Relaxed structures: I4/mcm Ta5Ge3(101) on Fm-3m Ag(111)

1 cell of Ta5Ge3(101) on 8 of Ag(111), with [11-1] along [2-31]; the film is strained by +2.1% and −0.8% in the plane and −0.4% along its normal. The learned potential PET-MAD placed the film on the substrate, for up to three pairs of terminations. DFT then relaxed up to 6 Å on each side of the interface, with the rest of the substrate held and the rest of the film rigid, and the same atoms of each slab alone.

The interface (40 Ag, 18 Ge and 30 Ta atoms), relaxed in r2SCAN+rVV10:
88
Lattice="-1.4434 7.5003 0 -7.2172 -2.5001 0 0 0 38.4" pbc="T T F"
Ag -7.216 -0.834 7.405
Ag -4.329 -0.834 7.405
Ag -5.772 1.666 7.405
Ag -2.886 1.666 7.405
Ag -7.216 4.166 7.405
Ag -4.329 4.166 7.405
Ag -1.442 4.166 7.405
Ag -2.886 6.666 7.405
Ag -5.773 -0.004 9.764
Ag -2.886 -0.004 9.764
Ag -7.216 2.496 9.764
Ag -4.329 2.496 9.764
Ag -1.442 2.496 9.764
Ag -5.773 4.996 9.764
Ag -2.886 4.996 9.764
Ag -1.442 7.497 9.764
Ag -5.774 -1.667 12.114
Ag -7.217 0.833 12.114
Ag -4.33 0.833 12.114
Ag -1.443 0.833 12.114
Ag -5.774 3.333 12.114
Ag -2.887 3.333 12.114
Ag -4.33 5.834 12.114
Ag -1.443 5.834 12.114
Ag -7.217 -0.813 14.438
Ag -5.762 1.627 14.436
Ag -2.867 1.676 14.399
Ag -7.166 4.144 14.45
Ag -1.442 4.193 14.425
Ag -2.877 6.672 14.418
Ag -4.338 -0.881 14.466
Ag -4.32 4.176 14.503
Ag -2.936 0.015 16.712
Ag -4.312 2.446 16.731
Ag -8.632 4.986 16.681
Ag -5.774 -0.022 16.84
Ag -7.224 2.479 16.784
Ag -1.45 2.602 16.776
Ag -2.877 5.072 16.863
Ag -5.714 4.943 17.065
Ta -1.46 0.86 18.947
Ge -6.058 -1.484 19.043
Ge -5.751 2.666 19.071
Ta -3.118 3.259 19.123
Ta -1.15 5.944 19.276
Ta -4.194 0.481 19.505
Ge -3.783 5.986 19.517
Ta -7.4 0.737 20.075
Ta -5.736 4.839 20.761
Ge -2.217 1.915 21.302
Ge -5.535 -0.452 21.546
Ta -0.192 0.174 21.452
Ta -2.642 4.518 21.452
Ta -4.847 2.2 21.706
Ge -7.362 3.015 21.93
Ta -2.934 -0.484 22.28
Ta -7.48 0.569 23.044
Ge -4.512 4.562 23.427
Ta -7.006 5.401 23.694
Ge -4.901 0.547 23.814
Ta -2.025 5.553 23.815
Ta -2.942 2.458 23.938
Ge -0.957 0.716 24.189
Ta -6.202 2.779 24.609
Ta -3.009 -0.651 25.3
Ge -1.036 3.911 25.719
Ta -6.268 -0.332 25.971
Ge -4.309 1.581 26.093
Ta -1.41 6.575 26.095
Ta -3.633 4.232 26.217
Ge -6.132 5.076 26.518
Ta -1.717 1.554 26.856
Ta -6.244 2.62 27.651
Ge -3.304 6.578 27.962
Ta -4.335 -0.052 28.181
Ge -3.64 2.663 28.378
Ta -1.739 4.469 28.523
Ta -8.014 5.077 28.489
Ge -6.968 0.203 28.59
Ta -4.959 4.821 29.279
Ta -1.82 1.398 29.82
Ta -5.063 1.691 30.295
Ta -2.369 6.159 30.559
Ta -6.034 -1.09 30.721
Ge -6.943 3.685 30.677
Ge -3.49 -0.405 30.903
Ta -7.783 1.2 30.945
Ge -3.159 3.598 31.013

The strained slab of I4/mcm Ta5Ge3(101) alone (18 Ge and 30 Ta atoms), relaxed in r2SCAN+rVV10:
48
Lattice="-1.4434 7.5003 0 -7.2172 -2.5001 0 0 0 25.6" pbc="T T F"
Ge -6.06 -1.399 6.791
Ta -1.441 1.019 6.811
Ge -5.727 2.666 6.871
Ta -3.157 3.291 7.024
Ta -8.303 3.525 7.189
Ge -3.745 6.086 7.252
Ta -4.185 0.584 7.436
Ta -7.401 0.818 7.946
Ta -5.729 4.888 8.501
Ta -0.233 0.225 9.235
Ge -2.22 2.007 9.169
Ta -2.639 4.622 9.262
Ge -5.564 -0.437 9.377
Ta -4.853 2.246 9.549
Ge -7.351 3.106 9.791
Ta -2.969 -0.416 10.086
Ta -7.484 0.643 10.899
Ge -4.515 4.625 11.24
Ta -7.006 5.469 11.551
Ge -4.904 0.61 11.656
Ta -2.028 5.616 11.656
Ta -2.945 2.521 11.779
Ge -0.959 0.779 12.031
Ta -6.205 2.843 12.45
Ta -3.011 -0.588 13.142
Ge -1.039 3.974 13.56
Ta -6.27 -0.269 13.812
Ge -4.311 1.644 13.934
Ta -1.412 6.638 13.936
Ta -3.635 4.295 14.059
Ge -6.135 5.139 14.359
Ta -1.719 1.617 14.698
Ta -6.246 2.683 15.492
Ge -3.306 6.641 15.804
Ta -4.337 0.011 16.022
Ge -3.642 2.726 16.219
Ta -8.016 5.14 16.331
Ge -6.971 0.266 16.432
Ta -1.742 4.532 16.365
Ta -4.961 4.884 17.12
Ta -1.822 1.462 17.661
Ta -5.065 1.754 18.137
Ta -2.371 6.223 18.401
Ge -6.946 3.748 18.519
Ta -6.037 -1.027 18.563
Ge -3.492 -0.342 18.745
Ta -7.785 1.263 18.786
Ge -3.161 3.661 18.854

The interface (40 Ag, 18 Ge and 30 Ta atoms), relaxed in r2SCAN+rVV10:
88
Lattice="-1.4434 7.5003 0 -7.2172 -2.5001 0 0 0 38.4" pbc="T T F"
Ag -7.216 -0.834 7.084
Ag -4.329 -0.834 7.084
Ag -5.772 1.666 7.084
Ag -2.886 1.666 7.084
Ag -7.216 4.166 7.084
Ag -4.329 4.166 7.084
Ag -1.442 4.166 7.084
Ag -2.886 6.666 7.084
Ag -5.773 -0.004 9.443
Ag -2.886 -0.004 9.443
Ag -7.216 2.496 9.443
Ag -4.329 2.496 9.443
Ag -1.442 2.496 9.443
Ag -5.773 4.996 9.443
Ag -2.886 4.996 9.443
Ag -1.442 7.497 9.443
Ag -5.774 -1.667 11.793
Ag -7.217 0.833 11.793
Ag -4.33 0.833 11.793
Ag -1.443 0.833 11.793
Ag -5.774 3.333 11.793
Ag -2.887 3.333 11.793
Ag -4.33 5.834 11.793
Ag -1.443 5.834 11.793
Ag -7.221 -0.886 14.097
Ag -4.307 -0.884 14.079
Ag -5.73 1.636 14.11
Ag -7.208 4.179 14.113
Ag -1.431 4.153 14.084
Ag -2.888 1.638 14.162
Ag -4.284 4.113 14.195
Ag -2.827 6.622 14.154
Ag -7.199 2.493 16.313
Ag -5.831 -0.103 16.376
Ag -2.854 -0.129 16.386
Ag -1.412 2.515 16.404
Ag -5.752 4.965 16.44
Ag -2.826 4.959 16.617
Ag -4.3 2.435 16.774
Ag -1.474 7.469 16.832
Ge -4.491 0.311 18.62
Ge -6.457 3.71 18.61
Ta -1.985 1.091 18.719
Ta -6.997 1.079 18.783
Ta -4.344 5.697 19.027
Ge -2.364 3.936 19.166
Ta -6.181 -1.551 19.629
Ta -4.431 2.546 20.168
Ge -2.442 7.073 20.693
Ta -7.689 2.813 20.901
Ta -1.4 2.211 20.981
Ge -5.752 4.7 21.019
Ta -3.616 -0.129 21.214
Ge -6.097 0.76 21.451
Ta -3.155 4.721 21.823
Ta -6.263 -1.724 22.529
Ge -3.291 2.259 22.922
Ta -5.789 3.092 23.183
Ta -0.82 3.255 23.303
Ge -5.126 5.731 23.311
Ta -1.726 0.164 23.447
Ge -1.17 5.934 23.69
Ta -4.972 0.497 24.109
Ta -3.221 4.566 24.801
Ge -7.023 -0.872 25.219
Ta -6.481 4.886 25.471
Ge -3.079 -0.702 25.593
Ta -7.396 1.792 25.595
Ta -2.402 1.949 25.718
Ge -4.903 2.798 25.97
Ta -1.925 6.78 26.329
Ta -5.018 0.339 27.139
Ge -2.069 4.34 27.471
Ta -4.553 5.206 27.714
Ge -2.391 0.379 27.894
Ta -0.528 2.189 27.958
Ta -6.769 2.787 27.988
Ge -7.182 5.427 28.069
Ta -3.697 2.549 28.688
Ta -1.981 6.607 29.299
Ta -3.798 -0.478 29.851
Ta -1.265 3.812 30.072
Ta -6.023 4.214 30.16
Ta -6.525 -0.999 30.369
Ge -5.824 1.51 30.372
Ge -1.738 0.994 30.836
Ge -3.575 5.075 30.756
Ta -3.651 2.576 31.31

The strained slab of I4/mcm Ta5Ge3(101) alone (18 Ge and 30 Ta atoms), relaxed in r2SCAN+rVV10:
48
Lattice="-1.4434 7.5003 0 -7.2172 -2.5001 0 0 0 25.92" pbc="T T F"
Ge -4.385 0.196 6.585
Ge -6.365 3.724 6.69
Ta -1.92 1.108 6.808
Ta -6.882 1.066 6.921
Ge -2.301 3.83 7.171
Ta -4.333 5.623 7.224
Ta -6.178 -1.549 7.728
Ta -4.401 2.459 8.211
Ge -2.442 7.046 8.802
Ta -7.692 2.753 8.982
Ta -1.387 2.171 9.083
Ge -5.765 4.617 9.096
Ta -3.616 -0.19 9.277
Ge -6.094 0.728 9.556
Ta -3.156 4.67 9.87
Ta -6.242 -1.755 10.636
Ge -3.296 2.217 10.999
Ta -5.786 3.064 11.266
Ta -0.832 3.22 11.4
Ge -5.103 5.699 11.393
Ta -1.718 0.145 11.547
Ge -1.161 5.899 11.779
Ta -4.963 0.462 12.199
Ta -3.212 4.532 12.89
Ge -7.014 -0.906 13.309
Ta -6.472 4.852 13.561
Ge -3.07 -0.736 13.683
Ta -7.388 1.758 13.685
Ta -2.393 1.915 13.807
Ge -4.894 2.764 14.059
Ta -1.916 6.746 14.418
Ta -5.009 0.305 15.229
Ge -2.06 4.306 15.561
Ta -4.545 5.172 15.803
Ge -2.382 0.345 15.983
Ta -0.519 2.155 16.047
Ta -6.76 2.753 16.077
Ge -7.173 5.393 16.159
Ta -3.688 2.514 16.778
Ta -1.972 6.573 17.389
Ta -3.789 -0.512 17.94
Ta -1.256 3.778 18.162
Ta -6.014 4.18 18.249
Ta -6.516 -1.033 18.458
Ge -5.815 1.476 18.461
Ge -3.566 5.041 18.846
Ge -1.729 0.959 18.925
Ta -3.642 2.542 19.4

The interface (40 Ag, 18 Ge and 30 Ta atoms), relaxed in r2SCAN+rVV10:
88
Lattice="-1.4434 7.5003 0 -7.2172 -2.5001 0 0 0 38.4" pbc="T T F"
Ag -7.216 -0.834 7.199
Ag -4.329 -0.834 7.199
Ag -5.772 1.666 7.199
Ag -2.886 1.666 7.199
Ag -7.216 4.166 7.199
Ag -4.329 4.166 7.199
Ag -1.442 4.166 7.199
Ag -2.886 6.666 7.199
Ag -5.773 -0.004 9.558
Ag -2.886 -0.004 9.558
Ag -7.216 2.496 9.558
Ag -4.329 2.496 9.558
Ag -1.442 2.496 9.558
Ag -5.773 4.996 9.558
Ag -2.886 4.996 9.558
Ag -1.442 7.497 9.558
Ag -5.774 -1.667 11.908
Ag -7.217 0.833 11.908
Ag -4.33 0.833 11.908
Ag -1.443 0.833 11.908
Ag -5.774 3.333 11.908
Ag -2.887 3.333 11.908
Ag -4.33 5.834 11.908
Ag -1.443 5.834 11.908
Ag -4.26 -0.871 14.185
Ag -7.227 -0.85 14.249
Ag -2.918 1.603 14.245
Ag -5.754 1.671 14.205
Ag -1.44 4.133 14.21
Ag -7.23 4.221 14.165
Ag -4.315 4.119 14.28
Ag -2.875 6.658 14.391
Ag -5.613 -0.039 16.415
Ag -7.202 2.649 16.39
Ag -1.578 2.332 16.529
Ag -2.826 4.865 16.615
Ag -5.761 5.003 16.555
Ag -7.174 -2.485 16.735
Ag -4.374 2.375 16.876
Ag -2.807 -0.205 17.356
Ta -7.12 0.999 18.473
Ta -4.587 4.495 18.941
Ta -4.884 -0.725 19.251
Ge -0.194 1.014 19.261
Ge -2.029 4.644 19.297
Ta -2.674 2.04 19.384
Ta -7.275 3.928 19.743
Ge -5.272 2.171 20.009
Ta -3.331 6.771 20.318
Ta -7.398 0.827 21.12
Ge -5.366 5.368 21.444
Ta -4.313 0.465 21.707
Ta -3.36 3.628 21.669
Ge -1.461 5.528 21.786
Ta -6.514 -1.829 21.992
Ge -1.842 1.484 22.145
Ta -6.067 3.032 22.61
Ta -3.404 6.536 23.281
Ge -6.183 0.542 23.698
Ta -1.493 3.875 23.944
Ta -3.716 1.532 24.068
Ge -8.035 4.026 24.067
Ta -4.633 -1.563 24.191
Ge -4.091 4.195 24.442
Ta -0.676 1.258 24.862
Ta -6.143 2.828 25.553
Ge -2.727 -0.111 25.972
Ta -2.185 5.647 26.224
Ta -3.06 2.564 26.343
Ge -7.44 5.086 26.339
Ta -5.315 0.229 26.465
Ge -7.804 1.069 26.746
Ta -4.853 5.033 27.12
Ta -0.702 1.115 27.899
Ge -5.008 2.536 28.187
Ta -7.453 3.48 28.449
Ge -5.325 -1.317 28.621
Ta -2.492 3.592 28.665
Ta -3.384 0.522 28.758
Ge -2.879 6.225 28.95
Ta -6.71 0.861 29.574
Ta -4.918 4.815 30.031
Ta -8.206 5.136 30.522
Ge -1.538 1.913 30.656
Ta -4.173 2.198 30.805
Ta -1.85 4.676 30.887
Ge -4.753 -0.458 31.007
Ge -6.651 3.118 31.225

The strained slab of I4/mcm Ta5Ge3(101) alone (18 Ge and 30 Ta atoms), relaxed in r2SCAN+rVV10:
48
Lattice="-1.4434 7.5003 0 -7.2172 -2.5001 0 0 0 25.92" pbc="T T F"
Ta -7.417 0.742 6.513
Ge -0.268 0.821 7.291
Ge -2.158 4.604 7.286
Ge -5.334 1.826 7.435
Ta -4.677 4.331 7.523
Ta -4.982 -0.836 7.648
Ta -2.71 1.942 7.768
Ta -7.346 3.8 7.96
Ta -3.365 6.693 8.583
Ta -7.422 0.787 9.132
Ta -4.356 0.589 9.814
Ge -5.377 5.46 9.803
Ta -3.335 3.684 9.874
Ge -1.464 5.499 9.98
Ta -6.563 -1.848 10.109
Ge -1.836 1.51 10.373
Ta -6.083 3.029 10.668
Ta -3.41 6.568 11.512
Ge -6.205 0.564 11.844
Ta -1.496 3.896 12.124
Ta -3.719 1.552 12.247
Ge -8.038 4.047 12.247
Ta -4.636 -1.542 12.37
Ge -4.094 4.216 12.622
Ta -0.679 1.279 13.041
Ta -6.146 2.849 13.733
Ge -2.73 -0.09 14.151
Ta -2.188 5.668 14.404
Ta -3.063 2.585 14.522
Ge -7.443 5.107 14.519
Ta -5.318 0.25 14.644
Ge -7.807 1.09 14.926
Ta -4.857 5.054 15.3
Ta -0.705 1.135 16.079
Ge -5.011 2.557 16.367
Ta -7.456 3.5 16.628
Ge -5.329 -1.296 16.801
Ta -2.495 3.613 16.844
Ta -3.387 0.543 16.937
Ge -2.883 6.245 17.13
Ta -6.713 0.882 17.754
Ta -4.922 4.836 18.21
Ta -6.765 -2.344 18.702
Ge -1.541 1.934 18.835
Ta -4.176 2.218 18.984
Ta -1.853 4.697 19.067
Ge -4.757 -0.437 19.186
Ge -6.654 3.139 19.405
